Relaxed point defects in AgInSe2 (I-42d)

Each is one defect in a periodic cell, named by the atoms that it adds and removes. Nearby atoms may have rearranged, and its site needn't be the most stable one. Unless it was free, the lattice is the bulk crystal's, which may come from another functional.

One Se vacancy (Ag12In12Se23, charge +2), relaxed in r2SCAN+rVV10:
47
Lattice="3.0587 -9.1762 -5.8999 3.0587 9.1762 -5.8999 9.1762 -3.0587 5.8999" pbc="T T T"
Ag 5.998 -3.479 -8.752
In 9.59 -0.627 -8.391
Ag 5.665 3.376 -8.441
Se 7.494 -1.662 -7.439
Se 4.584 1.347 -7.383
Se 4.291 -4.625 -7.172
In 6.551 -5.472 -6.43
Ag 3.158 3.099 -6.031
Ag 9.175 -3.033 -5.908
In 6.185 -0.013 -5.874
In 6.087 6.088 -5.927
Se 10.816 -1.566 -4.463
Se 7.777 1.451 -4.474
Se 4.676 4.524 -4.421
Se 13.792 -4.759 -4.329
Se 7.678 -4.588 -4.329
Se 4.641 -1.421 -4.345
In 6.28 2.98 -3.053
In 12.23 -3.167 -2.994
In 6.082 -3.038 -2.952
Ag 2.963 0.103 -2.954
Ag 9.155 -6.293 -2.919
Ag 9.248 -0.126 -2.917
Ag 9.043 6.22 -2.944
Se 10.569 -4.55 -1.558
Se 4.585 1.642 -1.558
Se 10.67 -10.619 -1.515
Se 4.607 -4.59 -1.471
Se 1.548 -1.516 -1.468
Se 7.59 -1.528 -1.479
Se 10.734 1.559 -1.546
Se 7.651 4.537 -1.48
Se 7.608 -7.76 -1.414
Ag 11.787 5.785 -0.312
Ag 6.179 0.169 -0.072
In 9.143 -3.009 -0.026
In 9.222 3.028 -0.04
In 9.273 -9.125 0.093
Ag 6.194 -6.048 0.052
Ag 12.145 -5.753 0.089
Se 4.583 -1.456 1.298
Se 10.723 -1.47 1.357
Se 10.733 -7.512 1.459
Se 7.657 -4.477 1.514
Se 7.72 1.543 1.466
In 9.163 -6.04 2.927
In 9.207 -0.05 2.869

One Se vacancy (Ag12In12Se23, charge -2), loosely relaxed in r2SCAN+rVV10:
47
Lattice="3.0587 -9.1762 -5.8999 3.0587 9.1762 -5.8999 9.1762 -3.0587 5.8999" pbc="T T T"
In 8.546 0.03 -9.055
Ag 6.133 -2.775 -9.05
Se 4.588 -4.397 -7.62
Se 4.798 1.504 -7.538
Se 7.621 -1.682 -7.17
Ag 3.194 2.95 -5.996
Ag 3.052 -3.178 -5.855
In 6.081 -0.084 -5.871
Ag 9.279 -3.24 -5.792
In 5.453 -6.154 -5.733
Ag 3.764 -8.543 -5.439
Se 13.797 -4.342 -4.689
Se 7.476 -4.687 -4.497
Se 10.749 -1.517 -4.406
Se 7.537 1.554 -4.421
Se 4.601 4.588 -4.446
Se 4.519 -1.511 -4.34
Ag 3.773 -6.638 -3.415
In 6.137 -3.103 -2.998
In 12.297 -3.059 -2.981
Ag 9.031 -6.106 -2.891
Ag 9.12 0.012 -2.946
In 5.993 3.017 -2.871
Ag 3.027 0.087 -2.799
Se 7.569 -7.89 -1.599
Se 4.552 -4.688 -1.62
Se 7.702 4.527 -1.562
Se 10.734 -4.561 -1.5
Se 10.745 1.547 -1.484
Se 10.893 -10.662 -1.36
Se 7.573 -1.558 -1.442
Se 1.502 -1.514 -1.307
Se 4.424 1.713 -1.294
Ag 6.19 -6.219 -0.098
In 9.183 -9.14 -0.03
In 3.145 -3.132 -0.02
In 9.192 -3.05 -0.029
Ag 5.919 -0.037 0.035
In 9.213 3.074 -0.007
Se 7.613 1.567 1.405
Se 7.709 -4.619 1.454
Se 10.671 -1.496 1.451
Se 10.747 -7.771 1.605
Se 4.436 -1.568 1.579
In 9.151 0.108 2.917
In 9.259 -6.095 2.981
Ag 6.236 -2.95 2.984

One Se vacancy (Ag12In12Se23, charge +1, atomic moments summing to 0.7 μB), relaxed in r2SCAN+rVV10:
47
Lattice="3.0587 -9.1762 -5.8999 3.0587 9.1762 -5.8999 9.1762 -3.0587 5.8999" pbc="T T T"
Ag 5.905 -3.455 -8.764
Ag 5.623 3.383 -8.441
In 9.826 -0.961 -8.192
Se 7.438 -1.671 -7.454
Se 4.552 1.354 -7.365
Se 4.262 -4.688 -7.109
In 6.746 -5.218 -6.616
Ag 3.188 3.143 -5.988
Ag 9.107 -3.109 -5.913
In 6.166 -0.051 -5.889
Ag 3.055 -2.701 -5.81
Se 10.793 -1.59 -4.504
Se 7.779 1.449 -4.529
Se 4.698 4.56 -4.39
Se 13.761 -4.729 -4.333
Se 7.654 -4.64 -4.272
Se 4.636 -1.389 -4.28
In 6.277 2.926 -3.068
In 12.187 -3.15 -2.975
Ag 9.246 -0.122 -2.956
Ag 9.155 -6.311 -2.883
In 6.101 -3.039 -2.945
Ag 2.958 0.157 -2.909
Se 10.647 -10.635 -1.508
Se 7.578 -7.796 -1.452
Se 4.611 -4.622 -1.505
Se 10.584 -4.564 -1.511
Se 1.537 -1.523 -1.479
Se 7.617 -1.521 -1.481
Se 10.732 1.547 -1.544
Se 4.6 1.665 -1.524
Se 7.663 4.516 -1.51
Ag 11.799 5.784 -0.315
In 3.053 -3.102 -0.054
Ag 6.214 0.195 -0.084
Ag 6.231 -6.044 0.014
In 9.145 -3.004 -0.013
In 9.216 3.023 -0.042
In 9.245 -9.087 0.077
Se 4.546 -1.393 1.19
Se 10.716 -1.452 1.367
Se 10.712 -7.487 1.456
Se 7.627 -4.451 1.525
Se 7.73 1.553 1.483
In 9.135 -6.026 2.929
Ag 5.911 -2.892 2.903
In 9.202 -0.047 2.904

One Se vacancy (Ag12In12Se23, charge -1, atomic moments summing to 0.7 μB), relaxed in r2SCAN+rVV10:
47
Lattice="3.0587 -9.1762 -5.8999 3.0587 9.1762 -5.8999 9.1762 -3.0587 5.8999" pbc="T T T"
In 8.708 0.098 -9.054
Ag 6.097 -2.901 -8.937
Se 4.804 1.538 -7.567
Se 4.577 -4.52 -7.489
Se 7.639 -1.573 -7.263
Ag 3.194 2.968 -6.007
In 6.081 -0.034 -5.884
In 6.17 6.045 -5.914
Ag 9.215 -3.189 -5.844
In 5.571 -6.251 -5.707
Ag 3.75 -8.589 -5.441
Se 13.844 -4.394 -4.607
Se 7.437 -4.663 -4.52
Se 4.525 -1.498 -4.392
Se 10.727 -1.517 -4.431
Se 7.534 1.563 -4.398
Se 4.592 4.576 -4.425
Ag 3.726 -6.676 -3.422
Ag 9.043 -6.072 -2.951
In 6.097 -3.077 -2.991
In 12.297 -3.036 -2.999
Ag 9.12 0.009 -2.939
Ag 3.003 0.055 -2.844
In 5.996 3.028 -2.848
Se 7.574 -7.814 -1.599
Se 4.518 -4.674 -1.632
Se 10.731 -4.543 -1.532
Se 7.569 -1.56 -1.451
Se 10.74 1.548 -1.489
Se 7.69 4.539 -1.528
Se 10.896 -10.687 -1.341
Se 1.493 -1.511 -1.31
Se 4.425 1.644 -1.302
Ag 6.134 -6.182 -0.077
In 9.176 -9.151 -0.041
Ag 12.176 -6.196 0.032
In 9.183 -3.056 -0.039
In 9.242 3.088 -0.006
Ag 5.983 -0.017 0.076
Se 10.683 -1.503 1.425
Se 7.66 1.582 1.437
Se 7.704 -4.62 1.451
Se 10.747 -7.781 1.585
Se 4.44 -1.551 1.572
In 9.164 0.054 2.914
In 9.252 -6.104 2.975
Ag 6.235 -2.967 2.994

One In vacancy (Ag12In11Se24, charge -3), relaxed in r2SCAN+rVV10:
47
Lattice="3.0587 -9.1762 -5.8999 3.0587 9.1762 -5.8999 9.1762 -3.0587 5.8999" pbc="T T T"
Ag 6.13 0.003 -11.689
In 9.103 -0.117 -8.79
Ag 6.332 -2.959 -8.647
Ag 5.921 2.965 -8.644
Se 4.574 -4.583 -7.357
Se 7.5 -1.188 -7.193
Se 4.711 1.243 -7.176
Ag 9.004 -2.954 -6.097
Ag 3.203 3.001 -6.065
In 6.127 -6.125 -5.912
In 12.191 0.003 -5.899
In 6.123 6.063 -5.906
Ag 3.133 -2.92 -5.69
Ag 9.125 2.9 -5.72
Se 4.892 -1.393 -4.627
Se 7.351 1.384 -4.648
Se 10.694 -1.552 -4.459
Se 4.638 -7.59 -4.366
Se 7.608 -4.572 -4.441
Se 4.592 4.605 -4.398
Se 13.727 -4.613 -4.342
Ag 3.176 -0.208 -3.115
Ag 9.042 0.169 -3.124
In 6.21 2.961 -3.07
Ag 9.179 -6.075 -2.952
In 5.979 -3.007 -3.048
In 12.296 -2.903 -2.878
In 12.244 3.042 -2.945
Ag 9.145 6.096 -2.918
Se 7.672 -1.595 -1.552
Se 10.718 -10.671 -1.467
Se 7.651 -7.681 -1.515
Se 4.62 -4.603 -1.463
Se 10.741 -4.55 -1.482
Se 1.536 -1.554 -1.474
Se 10.68 1.543 -1.492
Se 4.545 1.563 -1.547
Se 7.593 4.531 -1.453
Ag 6.145 0.011 -0.086
In 9.187 -3.055 -0.039
In 9.203 3.098 0.009
Se 4.566 -1.524 1.433
Se 10.692 -7.665 1.475
Se 7.688 -4.602 1.461
Se 10.708 -1.535 1.456
Se 7.697 1.518 1.462
In 9.227 -0.006 2.946

One In vacancy (Ag12In11Se24, charge -2, atomic moments summing to 0.7 μB), relaxed in r2SCAN+rVV10:
47
Lattice="3.0587 -9.1762 -5.8999 3.0587 9.1762 -5.8999 9.1762 -3.0587 5.8999" pbc="T T T"
Ag 6.138 0.005 -11.705
In 9.095 -0.098 -8.788
Ag 6.314 -2.979 -8.677
Ag 5.961 3 -8.688
Se 4.573 -4.575 -7.347
Se 7.491 -1.236 -7.201
Se 4.714 1.31 -7.206
Ag 9.03 -2.964 -6.041
Ag 3.165 3.017 -6.003
In 6.13 -6.128 -5.919
In 12.2 -0.011 -5.905
In 6.129 6.08 -5.899
Ag 3.109 -2.927 -5.685
Ag 9.112 2.9 -5.728
Se 4.884 -1.389 -4.654
Se 7.343 1.388 -4.644
Se 4.636 -7.592 -4.37
Se 7.603 -4.561 -4.438
Se 13.745 -4.628 -4.364
Se 10.707 -1.552 -4.434
Se 4.613 4.594 -4.396
Ag 3.179 -0.214 -3.123
Ag 9.045 0.163 -3.139
Ag 9.167 -6.081 -2.957
In 5.978 -2.989 -3.042
In 6.214 2.958 -3.039
In 12.314 -2.967 -2.883
In 12.246 3.055 -2.939
Ag 9.157 6.101 -2.935
Se 7.676 -1.583 -1.559
Se 10.724 -10.676 -1.472
Se 7.647 -7.681 -1.502
Se 4.628 -4.594 -1.452
Se 10.735 -4.56 -1.478
Se 1.546 -1.548 -1.474
Se 10.682 1.531 -1.503
Se 4.542 1.553 -1.548
Se 7.603 4.551 -1.457
Ag 6.135 -0.001 -0.086
In 9.181 -3.048 -0.033
In 9.191 3.081 0.005
Se 10.686 -7.668 1.48
Se 7.686 -4.608 1.453
Se 4.558 -1.514 1.452
Se 10.704 -1.543 1.47
Se 7.683 1.515 1.459
In 9.223 0.008 2.952

One interstitial Se atom (Ag12In12Se25, charge -2), loosely relaxed in r2SCAN+rVV10:
49
Lattice="3.0587 -9.1762 -5.8999 3.0587 9.1762 -5.8999 9.1762 -3.0587 5.8999" pbc="T T T"
Ag 6.25 -0.059 -11.674
Ag 6.042 3.007 -8.699
Se 7.484 -1.501 -7.672
Se 4.665 -4.633 -7.366
Se 4.321 1.712 -7.17
In 5.942 -0.044 -6.132
Ag 8.872 -2.851 -5.989
In 6.265 -6.14 -5.949
In 6.073 6.187 -5.814
Ag 9.089 3.042 -5.709
Se 10.785 -1.599 -4.574
Se 7.615 1.124 -4.633
Se 4.579 -1.587 -4.501
Se 4.705 -7.532 -4.37
Se 7.648 -4.556 -4.399
Se 5.27 4.3 -4.233
Se 13.834 -4.413 -4.098
Ag 3.23 5.691 -3.221
Ag 3.284 0.224 -3.058
Ag 9.213 -6.142 -2.953
In 6.029 -3.116 -2.965
Ag 9.106 -0.516 -2.995
In 6.176 -9.143 -2.931
In 12.2 -2.922 -2.849
In 6.917 2.962 -2.779
Ag 9.161 6.092 -2.747
In 12.16 3.072 -2.592
Se 9.577 1.93 -2.257
Se 1.777 -1.316 -1.544
Se 4.842 1.675 -1.525
Se 10.792 -10.64 -1.362
Se 7.655 -7.617 -1.415
Se 4.568 -4.554 -1.399
Se 10.678 -4.53 -1.444
Se 7.491 -1.665 -1.364
Se 7.724 4.75 -1.027
Ag 10.98 -0.025 -0.823
Se 12.078 2.235 -0.09
Ag 12.158 -6.218 0.017
In 9.23 -9.081 0.053
In 9.107 -3.129 0.079
Ag 6.156 0.138 0.138
In 9.515 3.148 0.127
Se 10.665 -1.489 1.374
Se 7.851 1.61 1.521
Se 7.679 -4.593 1.615
Se 4.653 -1.496 1.555
Se 10.603 -7.586 1.656
In 9.224 -0.021 2.978

One interstitial Se atom (Ag12In12Se25, charge -1, atomic moments summing to 0.7 μB), relaxed in r2SCAN+rVV10:
49
Lattice="3.0587 -9.1762 -5.8999 3.0587 9.1762 -5.8999 9.1762 -3.0587 5.8999" pbc="T T T"
Ag 6.237 -0.043 -11.671
Ag 6.283 -3.181 -9.172
Ag 6.05 3 -8.676
Se 7.494 -1.402 -7.538
Se 4.706 -4.576 -7.447
Se 4.356 1.727 -7.132
Ag 8.9 -2.928 -6.008
In 5.983 0.053 -5.961
In 6.173 -6.096 -5.933
Ag 3.065 -3.173 -5.911
Ag 9.15 3.102 -5.693
Se 10.835 -1.684 -4.644
Se 4.609 -1.59 -4.467
Se 4.674 -7.535 -4.355
Se 7.656 -4.587 -4.409
Se 7.659 1.288 -4.439
Se 5.063 4.446 -4.374
Se 13.747 -4.393 -4.198
Ag 9.105 -0.692 -3.053
Ag 3.205 0.133 -3.054
In 6.07 -3.134 -2.96
In 6.169 -9.1 -2.897
Ag 9.212 -6.133 -2.922
In 12.221 -2.914 -2.803
In 6.506 3.012 -2.82
Ag 9.255 6.139 -2.747
In 12.252 3.02 -2.615
Se 9.863 1.724 -2.349
Se 1.742 -1.385 -1.474
Se 4.701 1.617 -1.488
Se 10.83 -10.593 -1.363
Se 7.658 -7.598 -1.376
Se 4.603 -4.574 -1.395
Se 10.707 -4.55 -1.428
Se 7.504 -1.691 -1.342
Se 7.698 4.662 -1.23
Ag 10.994 -0.175 -0.861
Se 11.87 2.144 -0.033
In 9.399 3.119 0.045
In 9.244 -9.075 0.067
In 9.131 -3.163 0.093
In 3.182 -2.931 0.078
Ag 6.166 0.128 0.098
Se 10.667 -1.513 1.392
Se 7.804 1.611 1.493
Se 10.681 -7.594 1.635
Se 4.688 -1.449 1.613
Se 7.729 -4.599 1.668
In 9.238 0.018 2.946

One interstitial Ag atom (Ag13In12Se24, charge +1), relaxed in r2SCAN+rVV10:
49
Lattice="3.0587 -9.1762 -5.8999 3.0587 9.1762 -5.8999 9.1762 -3.0587 5.8999" pbc="T T T"
Ag 6.138 -0.005 -11.74
Ag 6.114 -3.05 -8.772
In 9.184 -0.014 -8.834
Ag 6.091 3.079 -8.791
Se 4.527 -4.587 -7.363
Se 4.59 1.463 -7.376
Se 7.715 -1.551 -7.347
In 5.975 -6.101 -5.871
Ag 9.171 -6.106 -5.879
Ag 9.237 -3.203 -5.895
In 6.146 -0.038 -5.947
In 12.215 0.012 -5.891
Ag 3.125 3.069 -5.898
Se 10.719 -1.563 -4.458
Se 4.626 -1.525 -4.455
Se 7.645 1.485 -4.465
Se 4.586 -7.654 -4.359
Se 13.767 -4.59 -4.387
Se 7.471 -4.54 -4.37
Se 4.603 4.636 -4.416
In 6.12 3.036 -3.092
Ag 9.171 -6.097 -2.997
In 12.219 -3.06 -2.961
Ag 2.956 -0.114 -3.045
Ag 9.169 -0.058 -2.955
In 6.052 -2.943 -2.835
Se 4.468 1.591 -1.564
Se 7.77 4.503 -1.586
Se 7.67 -7.674 -1.503
Se 10.674 -4.54 -1.491
Se 1.496 -1.56 -1.457
Se 10.76 1.496 -1.54
Se 10.696 -10.708 -1.416
Se 4.585 -4.556 -1.445
Se 7.625 -1.488 -1.401
Ag 6.147 -6.139 -0.006
Ag 12.178 -6.079 0.027
In 9.161 -3.055 0
In 3.052 -3.043 -0.008
Ag 6.103 0.163 0.043
In 9.355 3.025 -0.029
Se 4.551 -1.474 1.424
Se 10.691 -1.513 1.439
Se 10.681 -7.662 1.474
Se 7.673 -4.592 1.47
Se 7.837 1.537 1.53
Ag 6.182 -2.921 2.838
In 9.196 -6.116 2.922
In 9.222 -0.112 3.033

One interstitial In atom (Ag12In13Se24, charge +3), loosely relaxed in r2SCAN+rVV10:
49
Lattice="3.0587 -9.1762 -5.8999 3.0587 9.1762 -5.8999 9.1762 -3.0587 5.8999" pbc="T T T"
Ag 6.024 -2.995 -8.842
In 9.134 0.025 -8.838
Ag 6.124 3.034 -8.847
Se 4.588 -4.624 -7.406
Se 7.589 -1.485 -7.394
Se 4.648 1.542 -7.299
In 6.084 -6.082 -5.872
Ag 3.109 -3.077 -5.891
Ag 9.085 -2.933 -5.825
In 6.102 -0.049 -5.829
Ag 3.142 3.087 -5.801
In 3.052 6.083 -5.747
Se 13.555 -4.548 -4.501
Se 4.594 -7.658 -4.442
Se 7.634 -4.593 -4.438
Se 4.584 -1.56 -4.37
Se 10.81 -1.567 -4.432
Se 7.64 1.533 -4.417
Se 4.818 4.658 -4.381
Ag 9.109 -0.165 -3.082
Ag 3.054 0.096 -3.076
In 6.174 -3.061 -2.967
Ag 9.065 -6.091 -2.866
In 6.112 2.798 -2.792
Ag 9.094 6.076 -2.85
In 12.156 -2.934 -2.721
Se 10.74 -10.753 -1.516
Se 4.701 -4.667 -1.547
Se 1.569 -1.765 -1.504
Se 7.629 -1.535 -1.456
Se 10.641 1.667 -1.476
Se 7.439 4.6 -1.496
Se 7.63 -7.73 -1.437
Se 10.697 -4.605 -1.439
Se 4.479 1.45 -1.384
In 9.216 -9.246 -0.078
Ag 0.083 -0.006 -0.051
In 3.438 -3.096 -0.013
In 9.166 -3.05 -0.036
Ag 6.148 0.004 0.049
In 8.819 3.082 0.019
Ag 6.196 -6.134 0.053
Se 10.734 -7.738 1.397
Se 10.649 -1.493 1.426
Se 7.63 -4.502 1.483
Se 4.618 -1.481 1.553
Se 7.579 1.519 1.589
In 9.156 -6.179 2.623
In 9.172 -0.018 2.954

One interstitial In atom (Ag12In13Se24, charge +1), loosely relaxed in r2SCAN+rVV10:
49
Lattice="3.0587 -9.1762 -5.8999 3.0587 9.1762 -5.8999 9.1762 -3.0587 5.8999" pbc="T T T"
Ag 5.969 -2.814 -8.593
Se 4.758 1.406 -7.536
Se 4.481 -4.654 -7.251
Se 7.75 -1.528 -7.319
In 6.119 -6.142 -5.883
In 6.181 -0.04 -5.899
In 12.177 -0.022 -5.926
Ag 9.16 3.042 -5.925
Ag 9.267 -3.123 -5.828
Ag 3.093 -2.987 -5.782
Ag 3.392 2.489 -5.715
Se 7.587 -4.569 -4.452
Se 13.655 -4.533 -4.511
Se 4.746 4.557 -4.455
Se 4.597 -7.662 -4.444
Se 10.709 -1.506 -4.395
Se 4.611 -1.435 -4.391
Se 7.663 1.493 -4.431
Ag 3.074 -6.013 -3.063
In 6.099 -9.195 -3.007
In 12.191 -3.055 -2.961
In 6.087 -3.048 -2.998
Ag 9.056 -6.044 -2.874
Ag 2.972 0.033 -2.935
Ag 9.193 0.002 -2.871
In 6.135 2.943 -2.95
Se 7.59 4.603 -1.596
Se 10.649 -10.73 -1.468
Se 7.595 -7.716 -1.497
Se 4.603 -4.579 -1.528
Se 10.735 -4.596 -1.484
Se 1.481 -1.599 -1.533
Se 7.628 -1.585 -1.517
Se 4.553 1.534 -1.482
Se 10.718 1.599 -1.495
In 9.116 -3.145 -0.094
In 3.081 -3.046 -0.122
In 9.005 3.104 -0.097
Ag 0.037 -0.015 -0.018
Ag 6.147 -0.03 -0.036
Se 10.632 -7.64 1.39
Se 7.615 -4.593 1.429
Se 4.518 -1.525 1.398
In 11.128 1.463 1.386
Se 10.521 -1.622 1.487
Se 7.488 1.619 1.47
In 9.138 -6.124 2.846
Ag 6.092 -3.005 2.862
In 8.976 0.034 2.962

One interstitial In atom (Ag12In13Se24, charge +2, atomic moments summing to 0.7 μB), relaxed in r2SCAN+rVV10:
49
Lattice="3.0587 -9.1762 -5.8999 3.0587 9.1762 -5.8999 9.1762 -3.0587 5.8999" pbc="T T T"
Ag 6.055 -3.073 -8.977
Se 7.644 -1.595 -7.516
Se 4.562 -4.576 -7.353
Se 4.673 1.452 -7.427
In 6.214 -0.101 -5.989
In 6.105 -6.108 -5.892
In 12.113 -0.006 -5.862
Ag 9.174 3.05 -5.89
Ag 3.035 -3.08 -5.8
Ag 9.099 -2.982 -5.83
Ag 3.69 1.991 -5.137
Se 13.687 -4.516 -4.503
Se 4.639 -1.512 -4.473
Se 7.655 1.461 -4.467
Se 4.754 4.536 -4.53
Se 4.583 -7.613 -4.436
Se 7.613 -4.594 -4.43
Se 10.688 -1.549 -4.359
Ag 3.095 0.056 -3.072
In 6.093 -9.179 -3.025
Ag 3.065 -6.05 -2.953
In 6.113 -3.056 -2.99
In 6.176 2.944 -2.952
Ag 9.097 -6.106 -2.878
In 12.201 -3.069 -2.91
Ag 9.139 -0.048 -2.888
Se 1.547 -1.495 -1.552
Se 10.536 1.749 -1.553
Se 7.474 4.729 -1.604
Se 7.58 -7.709 -1.487
Se 4.626 -4.572 -1.506
Se 7.571 -1.544 -1.465
Se 4.556 1.562 -1.493
Se 10.599 -10.703 -1.406
Se 10.714 -4.599 -1.447
In 3.128 -2.984 -0.153
In 9.081 -3.121 -0.111
In 8.949 3.331 -0.089
Ag 0.052 0.021 -0.024
Ag 6.128 0.075 0.029
In 11.17 1.182 0.98
Se 4.55 -1.5 1.409
Se 10.622 -7.683 1.47
Se 7.634 -4.578 1.46
Se 7.634 1.648 1.456
Se 10.409 -1.542 1.584
In 9.214 -6.054 2.88
Ag 6.105 -3.004 2.89
In 8.934 0.117 3.137

Se in place of one Ag atom (Ag11In12Se25, charge +1), relaxed in r2SCAN+rVV10:
48
Lattice="3.0587 -9.1762 -5.8999 3.0587 9.1762 -5.8999 9.1762 -3.0587 5.8999" pbc="T T T"
Ag 5.919 -2.966 -8.999
In 9.164 -0.146 -8.826
Ag 5.964 3.057 -8.768
Se 4.585 -4.58 -7.395
Se 7.555 -1.576 -7.439
Se 4.524 1.405 -7.392
In 6.219 -6.003 -5.991
Ag 3.052 -3.105 -5.851
Ag 9.182 -3.009 -5.942
In 6.119 -0.019 -5.928
Ag 3.096 3.042 -5.918
Ag 9.226 3.056 -5.852
In 12.089 0.029 -5.752
In 6.185 5.965 -5.826
Se 13.665 -4.486 -4.601
Se 4.664 -7.547 -4.452
Se 4.648 -1.571 -4.459
Se 7.602 1.517 -4.454
Se 7.666 -4.562 -4.415
Se 4.566 4.579 -4.383
Se 10.638 -1.548 -4.336
Ag 3.174 0.106 -3.107
In 12.178 -3.176 -2.977
In 6.121 -3.073 -2.951
In 6.108 3.031 -2.968
Ag 9.14 -6.126 -2.911
Ag 9.096 0.035 -2.878
In 12.179 3.071 -2.862
Ag 9.192 6.12 -2.792
Se 1.807 -1.65 -1.581
Se 7.587 -7.727 -1.499
Se 4.609 -4.652 -1.512
Se 4.606 1.538 -1.46
Se 7.601 4.517 -1.466
Se 10.683 -10.563 -1.389
Se 10.675 -4.617 -1.425
Se 7.616 -1.593 -1.443
Se 10.672 1.551 -1.422
Se 0.599 0.479 -0.483
In 9.158 -3.089 0.011
Ag 6.109 -0.032 0.029
In 9.105 3.032 0.053
Se 10.65 -1.52 1.444
Se 10.611 -7.62 1.512
Se 4.593 -1.595 1.5
Se 7.616 1.497 1.514
Se 7.66 -4.562 1.551
In 9.209 0.027 2.928

Se in place of one In atom (Ag12In11Se25, charge +1), relaxed in r2SCAN+rVV10:
48
Lattice="3.0587 -9.1762 -5.8999 3.0587 9.1762 -5.8999 9.1762 -3.0587 5.8999" pbc="T T T"
Ag 6.127 -0.004 -11.78
Ag 6.137 -3.078 -8.818
Ag 6.118 3.057 -8.819
Se 4.58 -4.634 -7.375
Se 4.578 1.544 -7.352
Se 7.683 -1.555 -7.342
In 6.109 -6.14 -5.914
Ag 3.062 -3.076 -5.869
Ag 9.276 -3.076 -5.88
Se 6.116 -0.023 -5.948
Ag 9.155 3.075 -5.895
Se 7.623 -4.591 -4.468
Se 4.617 -1.519 -4.453
Se 7.595 1.505 -4.475
Se 4.614 -7.651 -4.412
Se 13.755 -4.601 -4.416
Se 10.763 -1.51 -4.399
Se 4.622 4.603 -4.442
In 6.132 -9.163 -2.955
In 6.159 -3.071 -2.968
In 12.238 -3.085 -2.952
Ag 3.042 0.003 -2.974
Ag 9.152 0.011 -2.954
In 6.072 3.048 -2.951
Ag 9.148 -6.102 -2.936
Ag 9.202 6.108 -2.917
Se 10.718 -10.682 -1.467
Se 7.638 -7.677 -1.458
Se 10.708 -4.563 -1.47
Se 4.586 -4.528 -1.497
Se 1.528 -1.547 -1.494
Se 7.62 -1.538 -1.478
Se 4.586 1.523 -1.476
Se 10.689 1.564 -1.505
Se 7.658 4.518 -1.51
In 9.191 -9.175 -0.012
In 9.158 -3.059 -0.027
In 3.061 -3.032 -0.019
Ag 12.199 0.027 0.011
In 9.178 3.045 0.012
Ag 6.105 -0.009 0.067
Se 10.685 -7.659 1.491
Se 7.668 -4.589 1.46
Se 4.552 -1.556 1.509
Se 10.65 -1.529 1.456
Se 7.664 1.544 1.489
In 9.176 -6.109 2.934
In 9.161 -0.002 2.941

Ag in place of one Se atom (Ag13In12Se23, charge +1), relaxed in r2SCAN+rVV10:
48
Lattice="3.0587 -9.1762 -5.8999 3.0587 9.1762 -5.8999 9.1762 -3.0587 5.8999" pbc="T T T"
Ag 6.191 -3.117 -8.709
Ag 5.817 3.367 -8.608
Se 7.708 -1.423 -7.425
Se 4.65 1.422 -7.436
Se 4.645 -4.7 -7.313
Ag 3.149 -3.003 -5.984
Ag 9.202 -3.045 -5.968
Ag 3.153 3.044 -5.963
In 6.181 -0.021 -5.874
In 12.182 0.017 -5.932
Ag 9.238 3.02 -5.857
In 6.164 6.104 -5.853
In 6.053 -6.281 -5.755
Se 7.585 -4.565 -4.514
Ag 4.078 -7.635 -4.423
Se 4.631 -1.51 -4.426
Se 10.724 -1.518 -4.442
Se 7.616 1.553 -4.399
Se 4.627 4.576 -4.414
Se 13.762 -4.69 -4.333
In 6.042 -9.024 -3.109
Ag 9.123 -6.067 -3.02
In 6.138 -3.055 -2.974
In 12.21 -3.076 -2.994
Ag 3.104 0.065 -2.961
Ag 9.165 0.012 -2.923
In 6.099 3.052 -2.9
Se 7.637 -7.661 -1.544
Se 4.643 -4.57 -1.455
Se 10.702 -4.571 -1.516
Se 1.619 -1.566 -1.494
Se 7.652 -1.567 -1.479
Se 10.762 1.552 -1.502
Se 7.695 4.55 -1.481
Se 10.782 -10.604 -1.438
Se 4.6 1.533 -1.402
Ag 11.961 5.806 -0.239
In 9.202 -3.057 -0.026
In 9.204 3.017 -0.02
Ag 6.156 -0.034 0.059
Se 10.685 -7.582 1.359
Se 10.729 -1.52 1.419
Se 7.696 -4.554 1.48
Se 4.555 -1.516 1.532
Se 7.703 1.537 1.492
In 9.203 -6.092 2.933
In 9.261 0.02 2.902
Ag 6.189 -3.013 3.008

Ag in place of one Se atom (Ag13In12Se23, charge -1), relaxed in r2SCAN+rVV10:
48
Lattice="3.0587 -9.1762 -5.8999 3.0587 9.1762 -5.8999 9.1762 -3.0587 5.8999" pbc="T T T"
Ag 6.395 -2.821 -8.985
In 8.672 -0.065 -8.905
Ag 5.858 3.298 -8.582
Se 4.651 -4.328 -7.684
Se 4.676 1.361 -7.35
Se 7.752 -1.749 -7.051
In 5.642 -6.03 -5.861
Ag 3.206 -3.042 -5.945
In 12.19 0.021 -5.92
Ag 3.132 2.993 -5.932
In 6.189 -0.148 -5.814
Ag 9.44 -3.31 -5.709
Ag 4.091 -7.646 -4.464
Se 7.558 -4.652 -4.475
Se 13.737 -4.579 -4.49
Se 4.671 4.578 -4.49
Se 7.621 1.553 -4.446
Se 4.575 -1.509 -4.304
Se 10.778 -1.503 -4.35
In 6.194 -3.093 -2.988
Ag 9.073 -6.117 -2.909
In 12.25 -3.1 -2.948
Ag 9.115 0.022 -2.908
Ag 3.179 0.24 -2.872
In 6.102 3.042 -2.923
Se 7.607 -7.876 -1.616
Se 7.778 4.545 -1.574
Se 10.816 -10.54 -1.469
Se 4.704 -4.618 -1.454
Se 10.696 -4.574 -1.479
Se 1.709 -1.587 -1.546
Se 10.787 1.542 -1.505
Se 7.598 -1.538 -1.426
Se 4.556 1.773 -1.323
Ag 12.078 5.856 -0.368
Ag 6.312 -6.265 -0.046
In 3.207 -3.081 0.029
In 9.197 -3.03 -0.019
Ag 5.927 -0.049 0.021
In 9.187 3.002 -0.042
Se 10.721 -7.611 1.393
Se 7.599 1.548 1.39
Se 7.715 -4.591 1.462
Se 10.667 -1.493 1.476
Se 4.487 -1.532 1.612
In 9.246 -6.097 2.932
Ag 6.263 -2.944 2.95
In 9.214 0.177 2.883
